Relaxed structures from a DFT study of an adlayer of EtCp on Rh(111)

They can include metastable forms and reference structures, such as a clean host or a free molecule. Learned potentials proposed many of the starting structures, and made any amorphous part.

A slab (C7H9Rh100), relaxed in rev-vdW-DF2 with the first 50 atoms held:
116
Lattice="13.4753 0 0 -6.7377 11.67 0 0 0 27.5" pbc="T T F"
Rh 0 1.556 6
Rh 2.695 1.556 6
Rh 5.39 1.556 6
Rh 8.085 1.556 6
Rh 10.78 1.556 6
Rh -1.347 3.89 6
Rh 1.348 3.89 6
Rh 4.043 3.89 6
Rh 6.738 3.89 6
Rh 9.433 3.89 6
Rh -2.695 6.224 6
Rh 0 6.224 6
Rh 2.695 6.224 6
Rh 5.39 6.224 6
Rh 8.085 6.224 6
Rh -4.043 8.558 6
Rh -1.347 8.558 6
Rh 1.348 8.558 6
Rh 4.043 8.558 6
Rh 6.738 8.558 6
Rh -5.39 10.892 6
Rh -2.695 10.892 6
Rh 0 10.892 6
Rh 2.695 10.892 6
Rh 5.39 10.892 6
Rh 1.348 0.778 8.2
Rh 4.043 0.778 8.2
Rh 6.738 0.778 8.2
Rh 9.433 0.778 8.2
Rh 12.128 0.778 8.2
Rh 0 3.112 8.2
Rh 2.695 3.112 8.2
Rh 5.39 3.112 8.2
Rh 8.085 3.112 8.2
Rh 10.78 3.112 8.2
Rh -1.347 5.446 8.2
Rh 1.348 5.446 8.2
Rh 4.043 5.446 8.2
Rh 6.738 5.446 8.2
Rh 9.433 5.446 8.2
Rh -2.695 7.78 8.2
Rh 0 7.78 8.2
Rh 2.695 7.78 8.2
Rh 5.39 7.78 8.2
Rh 8.085 7.78 8.2
Rh -4.043 10.114 8.2
Rh -1.347 10.114 8.2
Rh 1.348 10.114 8.2
Rh 4.043 10.114 8.2
Rh 6.738 10.114 8.2
Rh 8.084 0 10.355
Rh 10.781 0 10.355
Rh -1.349 2.34 10.36
Rh 1.347 2.335 10.357
Rh 4.044 2.334 10.358
Rh 6.741 2.339 10.359
Rh 9.433 2.346 10.361
Rh -2.699 4.688 10.384
Rh -0.005 4.671 10.356
Rh 2.696 4.669 10.358
Rh 5.395 4.671 10.357
Rh 8.089 4.681 10.372
Rh -4.041 7.001 10.381
Rh -1.364 6.997 10.379
Rh 1.342 7 10.359
Rh 4.047 7.002 10.361
Rh 6.749 7 10.368
Rh -5.377 9.327 10.377
Rh -2.708 9.324 10.377
Rh -0.012 9.328 10.364
Rh 2.695 9.335 10.356
Rh 5.4 9.33 10.364
Rh -6.735 11.666 10.359
Rh -4.043 11.665 10.356
Rh -1.351 11.665 10.358
Rh 8.083 1.545 12.528
Rh 10.784 1.542 12.525
Rh 0.003 1.554 12.528
Rh 2.698 1.561 12.528
Rh 5.395 1.555 12.53
Rh 9.431 3.849 12.522
Rh -1.327 3.879 12.529
Rh 1.357 3.887 12.525
Rh 4.043 3.888 12.526
Rh 6.726 3.879 12.53
Rh 0.02 6.218 12.522
Rh 2.697 6.224 12.53
Rh 5.381 6.218 12.528
Rh -1.314 8.576 12.517
Rh 1.357 8.559 12.529
Rh 4.039 8.559 12.529
Rh 6.71 8.575 12.517
Rh -5.389 10.914 12.524
Rh -2.69 10.917 12.525
Rh 0.006 10.896 12.528
Rh 2.697 10.891 12.527
Rh 5.387 10.897 12.528
Rh 8.072 6.21 12.607
Rh -2.688 6.208 12.73
Rh -4.042 8.578 12.683
C 8.565 6.519 14.639
C 8.725 7.986 14.682
C -3.349 8.301 14.724
H -1.339 4.097 14.801
C 9.93 5.94 14.768
C -2.602 7.027 14.759
H 9.582 3.814 14.869
H 7.936 8.65 15.041
H -2.934 9.229 15.12
H 7.738 6.05 15.187
H -1.59 6.965 15.163
C 10.11 4.607 15.451
C -1.937 4.174 15.736
H 11.558 3.184 16.212
H 9.547 4.663 16.404
H -1.414 4.886 16.392

A slab (C7H9Rh100), relaxed in rev-vdW-DF2 with the first 50 atoms held:
116
Lattice="13.4753 0 0 -6.7377 11.67 0 0 0 27.5" pbc="T T F"
Rh 0 1.556 6
Rh 2.695 1.556 6
Rh 5.39 1.556 6
Rh 8.085 1.556 6
Rh 10.78 1.556 6
Rh -1.347 3.89 6
Rh 1.348 3.89 6
Rh 4.043 3.89 6
Rh 6.738 3.89 6
Rh 9.433 3.89 6
Rh -2.695 6.224 6
Rh 0 6.224 6
Rh 2.695 6.224 6
Rh 5.39 6.224 6
Rh 8.085 6.224 6
Rh -4.043 8.558 6
Rh -1.347 8.558 6
Rh 1.348 8.558 6
Rh 4.043 8.558 6
Rh 6.738 8.558 6
Rh -5.39 10.892 6
Rh -2.695 10.892 6
Rh 0 10.892 6
Rh 2.695 10.892 6
Rh 5.39 10.892 6
Rh 1.348 0.778 8.2
Rh 4.043 0.778 8.2
Rh 6.738 0.778 8.2
Rh 9.433 0.778 8.2
Rh 12.128 0.778 8.2
Rh 0 3.112 8.2
Rh 2.695 3.112 8.2
Rh 5.39 3.112 8.2
Rh 8.085 3.112 8.2
Rh 10.78 3.112 8.2
Rh -1.347 5.446 8.2
Rh 1.348 5.446 8.2
Rh 4.043 5.446 8.2
Rh 6.738 5.446 8.2
Rh 9.433 5.446 8.2
Rh -2.695 7.78 8.2
Rh 0 7.78 8.2
Rh 2.695 7.78 8.2
Rh 5.39 7.78 8.2
Rh 8.085 7.78 8.2
Rh -4.043 10.114 8.2
Rh -1.347 10.114 8.2
Rh 1.348 10.114 8.2
Rh 4.043 10.114 8.2
Rh 6.738 10.114 8.2
Rh 0 0.011 10.36
Rh 2.693 0.004 10.36
Rh 5.389 0.001 10.359
Rh 8.086 0 10.357
Rh 10.783 0.006 10.357
Rh 1.342 2.346 10.373
Rh 4.037 2.337 10.358
Rh 6.737 2.335 10.359
Rh 9.437 2.337 10.356
Rh -1.346 2.355 10.383
Rh -2.68 4.663 10.376
Rh -0.001 4.669 10.38
Rh 2.683 4.666 10.371
Rh 5.386 4.667 10.36
Rh 8.091 4.668 10.361
Rh -4.032 6.995 10.366
Rh -1.335 6.99 10.376
Rh 1.334 6.993 10.379
Rh 4.032 6.995 10.361
Rh 6.737 7.001 10.357
Rh -5.39 9.336 10.356
Rh -2.692 9.331 10.36
Rh -0.001 9.331 10.356
Rh 2.693 9.332 10.357
Rh 5.389 9.336 10.355
Rh 0.001 1.514 12.52
Rh 2.709 1.548 12.527
Rh 10.761 1.542 12.526
Rh 5.393 1.555 12.526
Rh 8.081 1.552 12.528
Rh 4.055 3.885 12.528
Rh 6.739 3.89 12.53
Rh 9.417 3.877 12.525
Rh -2.724 6.238 12.516
Rh 2.727 6.246 12.519
Rh 5.397 6.224 12.53
Rh 8.08 6.224 12.529
Rh -4.045 8.561 12.528
Rh -1.346 8.581 12.523
Rh 1.353 8.582 12.527
Rh 4.05 8.564 12.528
Rh 6.739 8.557 12.527
Rh -5.386 10.882 12.528
Rh -2.695 10.892 12.53
Rh 0.001 10.897 12.527
Rh 2.697 10.892 12.53
Rh 5.388 10.88 12.524
Rh 1.36 3.877 12.604
Rh -1.353 3.874 12.718
Rh 0.009 6.245 12.685
C 0.85 4.176 14.64
C -0.522 3.613 14.745
C -1.454 4.711 14.745
C 0.705 5.644 14.687
C -0.693 5.976 14.726
H -0.157 1.495 14.933
H 1.5 6.3 15.047
H -2.466 4.647 15.15
H -1.099 6.907 15.123
H 1.673 3.697 15.185
H 11.647 1.987 15.256
C -0.778 2.286 15.411
C -0.457 2.331 16.913
H 0.601 2.573 17.09
H -0.665 1.356 17.376
H -1.071 3.091 17.419

A slab (C7H9Rh100), relaxed in rev-vdW-DF2 with the first 50 atoms held:
116
Lattice="13.4753 0 0 -6.7377 11.67 0 0 0 27.5" pbc="T T F"
Rh 0 1.556 6
Rh 2.695 1.556 6
Rh 5.39 1.556 6
Rh 8.085 1.556 6
Rh 10.78 1.556 6
Rh -1.347 3.89 6
Rh 1.348 3.89 6
Rh 4.043 3.89 6
Rh 6.738 3.89 6
Rh 9.433 3.89 6
Rh -2.695 6.224 6
Rh 0 6.224 6
Rh 2.695 6.224 6
Rh 5.39 6.224 6
Rh 8.085 6.224 6
Rh -4.043 8.558 6
Rh -1.347 8.558 6
Rh 1.348 8.558 6
Rh 4.043 8.558 6
Rh 6.738 8.558 6
Rh -5.39 10.892 6
Rh -2.695 10.892 6
Rh 0 10.892 6
Rh 2.695 10.892 6
Rh 5.39 10.892 6
Rh 1.348 0.778 8.2
Rh 4.043 0.778 8.2
Rh 6.738 0.778 8.2
Rh 9.433 0.778 8.2
Rh 12.128 0.778 8.2
Rh 0 3.112 8.2
Rh 2.695 3.112 8.2
Rh 5.39 3.112 8.2
Rh 8.085 3.112 8.2
Rh 10.78 3.112 8.2
Rh -1.347 5.446 8.2
Rh 1.348 5.446 8.2
Rh 4.043 5.446 8.2
Rh 6.738 5.446 8.2
Rh 9.433 5.446 8.2
Rh -2.695 7.78 8.2
Rh 0 7.78 8.2
Rh 2.695 7.78 8.2
Rh 5.39 7.78 8.2
Rh 8.085 7.78 8.2
Rh -4.043 10.114 8.2
Rh -1.347 10.114 8.2
Rh 1.348 10.114 8.2
Rh 4.043 10.114 8.2
Rh 6.738 10.114 8.2
Rh 2.696 -0.001 10.378
Rh 10.785 0 10.36
Rh -1.338 2.328 10.365
Rh 1.361 2.325 10.377
Rh 4.029 2.323 10.379
Rh 6.726 2.326 10.363
Rh 9.433 2.333 10.356
Rh -2.694 4.669 10.357
Rh 0.002 4.664 10.361
Rh 2.695 4.663 10.357
Rh 5.387 4.663 10.358
Rh 8.085 4.668 10.355
Rh -4.042 7.015 10.362
Rh -1.349 7.006 10.359
Rh 1.347 7.002 10.358
Rh 4.044 7.002 10.359
Rh 6.74 7.008 10.36
Rh -0.005 9.339 10.357
Rh 2.695 9.337 10.359
Rh 5.396 9.339 10.359
Rh -5.385 9.35 10.372
Rh -2.697 9.352 10.379
Rh -6.722 11.666 10.373
Rh -1.365 11.665 10.381
Rh 1.342 11.669 10.359
Rh -0.028 1.575 12.519
Rh 5.424 1.577 12.516
Rh 8.093 1.557 12.528
Rh 10.776 1.558 12.528
Rh -1.351 3.895 12.529
Rh 1.349 3.911 12.526
Rh 4.047 3.914 12.526
Rh 6.745 3.895 12.528
Rh 9.434 3.89 12.527
Rh -2.69 6.214 12.53
Rh 0.002 6.224 12.53
Rh 2.698 6.229 12.528
Rh 5.393 6.221 12.529
Rh 8.087 6.215 12.526
Rh -4.036 8.519 12.517
Rh -1.33 8.546 12.526
Rh 6.728 8.546 12.534
Rh 1.354 8.556 12.527
Rh 4.039 8.556 12.525
Rh 0.021 10.883 12.524
Rh 2.697 10.893 12.53
Rh 5.377 10.891 12.526
Rh -5.411 10.879 12.621
Rh 2.691 1.574 12.683
Rh -2.685 10.875 12.692
C 1.98 0.954 14.671
C 3.384 1.26 14.716
H 6.804 8.741 14.744
C -3.578 10.584 14.695
C -4.955 11.148 14.678
C -2.615 11.651 14.724
H 1.204 1.623 15.051
H 3.805 2.179 15.125
H -3.37 9.582 15.074
H -1.607 11.561 15.131
H 6.511 11.123 15.43
C -6.006 10.619 15.646
C 7.262 9.112 15.689
H 8.198 8.554 15.837
H 6.568 8.837 16.496
H -5.703 10.96 16.657

A slab (C7H9Rh100), relaxed in rev-vdW-DF2 with the first 50 atoms held:
116
Lattice="13.4753 0 0 -6.7377 11.67 0 0 0 27.5" pbc="T T F"
Rh 0 1.556 6
Rh 2.695 1.556 6
Rh 5.39 1.556 6
Rh 8.085 1.556 6
Rh 10.78 1.556 6
Rh -1.347 3.89 6
Rh 1.348 3.89 6
Rh 4.043 3.89 6
Rh 6.738 3.89 6
Rh 9.433 3.89 6
Rh -2.695 6.224 6
Rh 0 6.224 6
Rh 2.695 6.224 6
Rh 5.39 6.224 6
Rh 8.085 6.224 6
Rh -4.043 8.558 6
Rh -1.347 8.558 6
Rh 1.348 8.558 6
Rh 4.043 8.558 6
Rh 6.738 8.558 6
Rh -5.39 10.892 6
Rh -2.695 10.892 6
Rh 0 10.892 6
Rh 2.695 10.892 6
Rh 5.39 10.892 6
Rh 1.348 0.778 8.2
Rh 4.043 0.778 8.2
Rh 6.738 0.778 8.2
Rh 9.433 0.778 8.2
Rh 12.128 0.778 8.2
Rh 0 3.112 8.2
Rh 2.695 3.112 8.2
Rh 5.39 3.112 8.2
Rh 8.085 3.112 8.2
Rh 10.78 3.112 8.2
Rh -1.347 5.446 8.2
Rh 1.348 5.446 8.2
Rh 4.043 5.446 8.2
Rh 6.738 5.446 8.2
Rh 9.433 5.446 8.2
Rh -2.695 7.78 8.2
Rh 0 7.78 8.2
Rh 2.695 7.78 8.2
Rh 5.39 7.78 8.2
Rh 8.085 7.78 8.2
Rh -4.043 10.114 8.2
Rh -1.347 10.114 8.2
Rh 1.348 10.114 8.2
Rh 4.043 10.114 8.2
Rh 6.738 10.114 8.2
Rh 0 0.013 10.362
Rh 2.693 0.005 10.36
Rh 5.389 -0.001 10.359
Rh 8.086 -0.001 10.358
Rh 10.784 0.008 10.36
Rh 4.038 2.337 10.357
Rh 6.737 2.334 10.357
Rh 9.436 2.338 10.354
Rh -1.344 2.356 10.384
Rh 1.343 2.352 10.38
Rh -2.675 4.659 10.383
Rh 0.001 4.667 10.379
Rh 2.683 4.663 10.377
Rh 5.386 4.667 10.358
Rh 8.092 4.668 10.361
Rh -4.033 6.996 10.365
Rh -1.34 6.991 10.369
Rh 1.339 6.992 10.37
Rh 4.032 6.995 10.363
Rh 6.738 7 10.357
Rh -5.39 9.336 10.357
Rh -2.694 9.332 10.361
Rh -0.001 9.33 10.357
Rh 2.692 9.331 10.358
Rh 5.389 9.335 10.355
Rh -0.001 1.516 12.516
Rh 2.713 1.541 12.524
Rh 8.077 1.549 12.523
Rh 10.761 1.539 12.525
Rh 5.395 1.552 12.526
Rh 4.064 3.88 12.524
Rh 6.741 3.888 12.531
Rh 9.418 3.883 12.524
Rh -2.723 6.237 12.52
Rh 2.731 6.242 12.52
Rh 5.401 6.224 12.529
Rh 8.079 6.225 12.529
Rh -4.046 8.559 12.529
Rh -1.348 8.57 12.527
Rh 1.351 8.572 12.528
Rh 4.048 8.561 12.529
Rh 6.739 8.557 12.528
Rh -5.388 10.883 12.529
Rh -2.695 10.889 12.529
Rh 0.001 10.892 12.526
Rh 2.697 10.887 12.529
Rh 5.39 10.88 12.527
Rh -0.007 6.243 12.592
Rh 1.365 3.883 12.681
Rh -1.36 3.873 12.752
C 0.003 5.722 14.633
C 0.814 3.499 14.732
C -1.145 4.797 14.739
C 1.211 4.878 14.671
H 10.168 2.195 14.802
C -0.669 3.439 14.821
H 2.179 5.252 15.012
H 1.434 2.703 15.15
H -2.112 5.125 15.127
H 12.517 1.35 15.214
H -0.016 6.684 15.159
C -1.288 2.322 15.628
C 10.674 2.336 15.779
H 10.307 3.286 16.197
H 10.342 1.521 16.437
H -0.825 2.388 16.633

A slab (C7H9Rh100), relaxed in rev-vdW-DF2 with the first 50 atoms held:
116
Lattice="13.4753 0 0 -6.7377 11.67 0 0 0 27.5" pbc="T T F"
Rh 0 1.556 6
Rh 2.695 1.556 6
Rh 5.39 1.556 6
Rh 8.085 1.556 6
Rh 10.78 1.556 6
Rh -1.347 3.89 6
Rh 1.348 3.89 6
Rh 4.043 3.89 6
Rh 6.738 3.89 6
Rh 9.433 3.89 6
Rh -2.695 6.224 6
Rh 0 6.224 6
Rh 2.695 6.224 6
Rh 5.39 6.224 6
Rh 8.085 6.224 6
Rh -4.043 8.558 6
Rh -1.347 8.558 6
Rh 1.348 8.558 6
Rh 4.043 8.558 6
Rh 6.738 8.558 6
Rh -5.39 10.892 6
Rh -2.695 10.892 6
Rh 0 10.892 6
Rh 2.695 10.892 6
Rh 5.39 10.892 6
Rh 1.348 0.778 8.2
Rh 4.043 0.778 8.2
Rh 6.738 0.778 8.2
Rh 9.433 0.778 8.2
Rh 12.128 0.778 8.2
Rh 0 3.112 8.2
Rh 2.695 3.112 8.2
Rh 5.39 3.112 8.2
Rh 8.085 3.112 8.2
Rh 10.78 3.112 8.2
Rh -1.347 5.446 8.2
Rh 1.348 5.446 8.2
Rh 4.043 5.446 8.2
Rh 6.738 5.446 8.2
Rh 9.433 5.446 8.2
Rh -2.695 7.78 8.2
Rh 0 7.78 8.2
Rh 2.695 7.78 8.2
Rh 5.39 7.78 8.2
Rh 8.085 7.78 8.2
Rh -4.043 10.114 8.2
Rh -1.347 10.114 8.2
Rh 1.348 10.114 8.2
Rh 4.043 10.114 8.2
Rh 6.738 10.114 8.2
Rh 5.386 -0.001 10.359
Rh 8.09 0 10.361
Rh -1.337 2.324 10.371
Rh 1.338 2.324 10.372
Rh 4.032 2.327 10.363
Rh 6.738 2.332 10.357
Rh 9.443 2.328 10.365
Rh -2.693 4.664 10.361
Rh 0 4.663 10.357
Rh 2.693 4.664 10.359
Rh 5.389 4.668 10.356
Rh 8.086 4.668 10.357
Rh -4.044 7.007 10.359
Rh -1.348 7.001 10.359
Rh 1.349 7.001 10.359
Rh 4.046 7.008 10.359
Rh 6.738 7.016 10.363
Rh -2.7 9.338 10.357
Rh 0 9.336 10.358
Rh 2.7 9.339 10.357
Rh -5.394 9.354 10.381
Rh 5.393 9.355 10.382
Rh -6.736 11.668 10.375
Rh -4.056 11.664 10.379
Rh 4.057 11.663 10.377
Rh 2.732 1.574 12.521
Rh 5.401 1.556 12.53
Rh 8.079 1.556 12.529
Rh 10.749 1.57 12.519
Rh -1.347 3.902 12.527
Rh 1.354 3.904 12.529
Rh 4.049 3.893 12.529
Rh 6.739 3.889 12.527
Rh 9.43 3.892 12.529
Rh -2.694 6.222 12.53
Rh 0.002 6.225 12.526
Rh 2.699 6.221 12.53
Rh 5.39 6.215 12.529
Rh 8.088 6.215 12.529
Rh -4.024 8.543 12.524
Rh 4.025 8.542 12.529
Rh 6.737 8.518 12.516
Rh -1.342 8.553 12.527
Rh 1.345 8.553 12.528
Rh -2.675 10.882 12.525
Rh 0.002 10.89 12.53
Rh 2.679 10.88 12.526
Rh 0.004 1.575 12.601
Rh -5.371 10.889 12.687
Rh 5.374 10.886 12.69
C 1.185 0.165 14.681
C 12.305 0.18 14.683
C 0.013 1.077 14.66
C -6 10.47 14.727
C 5.997 10.479 14.728
H 2.158 0.497 15.054
H 11.337 0.525 15.054
H -5.421 9.642 15.14
H 5.409 9.66 15.145
H -0.859 2.941 15.285
H 0.908 2.934 15.277
C 0.023 2.322 15.527
C 0.029 1.982 17.026
H 0.917 1.391 17.296
H 12.613 1.401 17.306
H 0.037 2.901 17.628

A slab (C14H18Rh100), relaxed in rev-vdW-DF2 with the first 50 atoms held:
132
Lattice="13.4753 0 0 -6.7377 11.67 0 0 0 27.5" pbc="T T F"
Rh 0 1.556 6
Rh 2.695 1.556 6
Rh 5.39 1.556 6
Rh 8.085 1.556 6
Rh 10.78 1.556 6
Rh -1.347 3.89 6
Rh 1.348 3.89 6
Rh 4.043 3.89 6
Rh 6.738 3.89 6
Rh 9.433 3.89 6
Rh -2.695 6.224 6
Rh 0 6.224 6
Rh 2.695 6.224 6
Rh 5.39 6.224 6
Rh 8.085 6.224 6
Rh -4.043 8.558 6
Rh -1.347 8.558 6
Rh 1.348 8.558 6
Rh 4.043 8.558 6
Rh 6.738 8.558 6
Rh -5.39 10.892 6
Rh -2.695 10.892 6
Rh 0 10.892 6
Rh 2.695 10.892 6
Rh 5.39 10.892 6
Rh 1.348 0.778 8.2
Rh 4.043 0.778 8.2
Rh 6.738 0.778 8.2
Rh 9.433 0.778 8.2
Rh 12.128 0.778 8.2
Rh 0 3.112 8.2
Rh 2.695 3.112 8.2
Rh 5.39 3.112 8.2
Rh 8.085 3.112 8.2
Rh 10.78 3.112 8.2
Rh -1.347 5.446 8.2
Rh 1.348 5.446 8.2
Rh 4.043 5.446 8.2
Rh 6.738 5.446 8.2
Rh 9.433 5.446 8.2
Rh -2.695 7.78 8.2
Rh 0 7.78 8.2
Rh 2.695 7.78 8.2
Rh 5.39 7.78 8.2
Rh 8.085 7.78 8.2
Rh -4.043 10.114 8.2
Rh -1.347 10.114 8.2
Rh 1.348 10.114 8.2
Rh 4.043 10.114 8.2
Rh 6.738 10.114 8.2
Rh 0 -0.001 10.38
Rh 5.39 0.006 10.354
Rh 8.093 0.011 10.358
Rh -1.344 2.326 10.367
Rh 1.339 2.326 10.367
Rh 4.036 2.331 10.356
Rh 9.438 2.342 10.373
Rh 6.74 2.356 10.38
Rh -0.004 4.661 10.357
Rh 2.699 4.663 10.359
Rh 5.407 4.662 10.372
Rh 8.084 4.67 10.378
Rh 10.771 4.661 10.37
Rh -1.357 6.994 10.359
Rh 1.348 6.999 10.354
Rh 4.056 7 10.363
Rh 6.75 7.005 10.378
Rh 9.418 6.998 10.376
Rh -5.396 9.347 10.371
Rh -2.701 9.334 10.351
Rh -0.001 9.336 10.351
Rh 2.699 9.338 10.35
Rh 5.395 9.35 10.378
Rh -4.056 11.664 10.374
Rh 4.062 11.663 10.383
Rh 5.378 1.544 12.525
Rh 8.075 1.52 12.514
Rh 2.72 1.574 12.512
Rh 10.764 1.566 12.513
Rh -1.337 3.899 12.524
Rh 1.35 3.904 12.529
Rh 4.029 3.885 12.521
Rh -2.663 6.244 12.516
Rh 0.005 6.226 12.525
Rh 2.69 6.224 12.528
Rh 5.356 6.233 12.513
Rh 4.02 8.547 12.523
Rh 6.732 8.548 12.507
Rh -4.019 8.57 12.514
Rh -1.338 8.561 12.523
Rh 1.341 8.551 12.522
Rh -2.675 10.883 12.52
Rh -0.002 10.879 12.522
Rh 2.679 10.868 12.524
Rh -0.005 1.575 12.611
Rh 9.441 3.882 12.605
Rh 6.731 3.874 12.74
Rh 8.091 6.242 12.683
Rh -5.368 10.894 12.678
Rh 5.372 10.891 12.747
C 0.012 0.978 14.64
C 8.947 4.201 14.636
C 1.218 0.124 14.675
C 8.788 5.671 14.675
C 7.386 5.986 14.72
C -5.924 10.415 14.718
C 12.319 0.064 14.777
C 7.58 3.626 14.771
C 6.637 4.714 14.759
C 6.076 10.38 14.756
H 10.625 1.378 14.932
H 7.895 1.499 14.865
H 5.36 1.817 14.862
H 2.885 10.709 14.878
H 2.184 0.491 15.029
H 9.58 6.331 15.034
H 6.968 6.914 15.114
H -5.309 9.604 15.111
H 0.01 1.924 15.196
H 9.769 3.743 15.201
H 5.624 4.655 15.162
H 5.53 9.526 15.161
C 11.084 0.54 15.504
C 7.401 2.299 15.466
C 5.974 1.882 15.785
C 3.293 11.155 15.809
H 5.955 0.89 16.258
H 7.99 2.349 16.405
H 3.702 10.329 16.411
H 2.449 11.592 16.36
H 11.433 0.997 16.452
H 5.477 2.599 16.456

A slab (C14H18Rh100), relaxed in rev-vdW-DF2 with the first 50 atoms held:
132
Lattice="13.4753 0 0 -6.7377 11.67 0 0 0 27.5" pbc="T T F"
Rh 0 1.556 6
Rh 2.695 1.556 6
Rh 5.39 1.556 6
Rh 8.085 1.556 6
Rh 10.78 1.556 6
Rh -1.347 3.89 6
Rh 1.348 3.89 6
Rh 4.043 3.89 6
Rh 6.738 3.89 6
Rh 9.433 3.89 6
Rh -2.695 6.224 6
Rh 0 6.224 6
Rh 2.695 6.224 6
Rh 5.39 6.224 6
Rh 8.085 6.224 6
Rh -4.043 8.558 6
Rh -1.347 8.558 6
Rh 1.348 8.558 6
Rh 4.043 8.558 6
Rh 6.738 8.558 6
Rh -5.39 10.892 6
Rh -2.695 10.892 6
Rh 0 10.892 6
Rh 2.695 10.892 6
Rh 5.39 10.892 6
Rh 1.348 0.778 8.2
Rh 4.043 0.778 8.2
Rh 6.738 0.778 8.2
Rh 9.433 0.778 8.2
Rh 12.128 0.778 8.2
Rh 0 3.112 8.2
Rh 2.695 3.112 8.2
Rh 5.39 3.112 8.2
Rh 8.085 3.112 8.2
Rh 10.78 3.112 8.2
Rh -1.347 5.446 8.2
Rh 1.348 5.446 8.2
Rh 4.043 5.446 8.2
Rh 6.738 5.446 8.2
Rh 9.433 5.446 8.2
Rh -2.695 7.78 8.2
Rh 0 7.78 8.2
Rh 2.695 7.78 8.2
Rh 5.39 7.78 8.2
Rh 8.085 7.78 8.2
Rh -4.043 10.114 8.2
Rh -1.347 10.114 8.2
Rh 1.348 10.114 8.2
Rh 4.043 10.114 8.2
Rh 6.738 10.114 8.2
Rh 0 -0.001 10.379
Rh 5.39 0.004 10.354
Rh 8.091 0.011 10.357
Rh 1.338 2.325 10.368
Rh 4.036 2.33 10.357
Rh 9.436 2.341 10.373
Rh 12.131 2.326 10.367
Rh 6.738 2.355 10.378
Rh -0.004 4.661 10.358
Rh 2.698 4.663 10.359
Rh 5.405 4.662 10.371
Rh 8.084 4.67 10.377
Rh 10.77 4.661 10.372
Rh -1.358 6.994 10.359
Rh 1.348 6.999 10.355
Rh 4.056 7 10.364
Rh 6.75 7.005 10.379
Rh 9.418 6.998 10.377
Rh -5.395 9.347 10.371
Rh -2.701 9.334 10.352
Rh -0.001 9.336 10.352
Rh 2.699 9.338 10.351
Rh 5.395 9.348 10.377
Rh -4.057 11.663 10.376
Rh 4.061 11.662 10.381
Rh 5.379 1.544 12.523
Rh 8.078 1.518 12.51
Rh 2.722 1.573 12.515
Rh 10.763 1.569 12.51
Rh -1.337 3.899 12.525
Rh 1.35 3.904 12.53
Rh 4.029 3.882 12.523
Rh -2.663 6.244 12.517
Rh 0.005 6.227 12.526
Rh 2.69 6.223 12.528
Rh 5.356 6.234 12.513
Rh 4.017 8.55 12.524
Rh 6.731 8.548 12.507
Rh -4.018 8.57 12.516
Rh -1.338 8.561 12.524
Rh 1.343 8.553 12.524
Rh -2.674 10.885 12.523
Rh -0.002 10.882 12.524
Rh 2.678 10.87 12.521
Rh -0.004 1.575 12.612
Rh 9.439 3.88 12.61
Rh 6.73 3.875 12.722
Rh 8.094 6.243 12.685
Rh -5.367 10.895 12.683
Rh 5.371 10.892 12.727
C -0.003 0.968 14.642
C 8.919 4.185 14.641
C 1.201 0.113 14.685
C 12.303 0.054 14.749
C 7.543 3.627 14.747
C 6.615 4.729 14.738
C 8.778 5.656 14.684
C 7.38 5.991 14.718
C -5.942 10.404 14.72
C 6.058 10.37 14.74
H 2.166 0.478 15.044
H 10.654 1.416 14.99
H 7.928 1.523 15.011
H 9.577 6.308 15.045
H 5.601 4.67 15.141
H 6.972 6.922 15.115
H 5.498 9.524 15.148
H -5.329 9.592 15.115
H -0.009 1.918 15.192
H 9.735 3.713 15.203
H 6.243 1.996 15.259
H 3.515 11.388 15.288
C 11.036 0.479 15.448
C 7.281 2.316 15.444
C 11.267 0.697 16.951
C 7.538 2.422 16.955
H 11.996 1.501 17.132
H 8.572 2.732 17.166
H 7.365 1.452 17.444
H 6.865 3.162 17.413
H 4.912 11.45 17.423
H 10.327 0.97 17.451
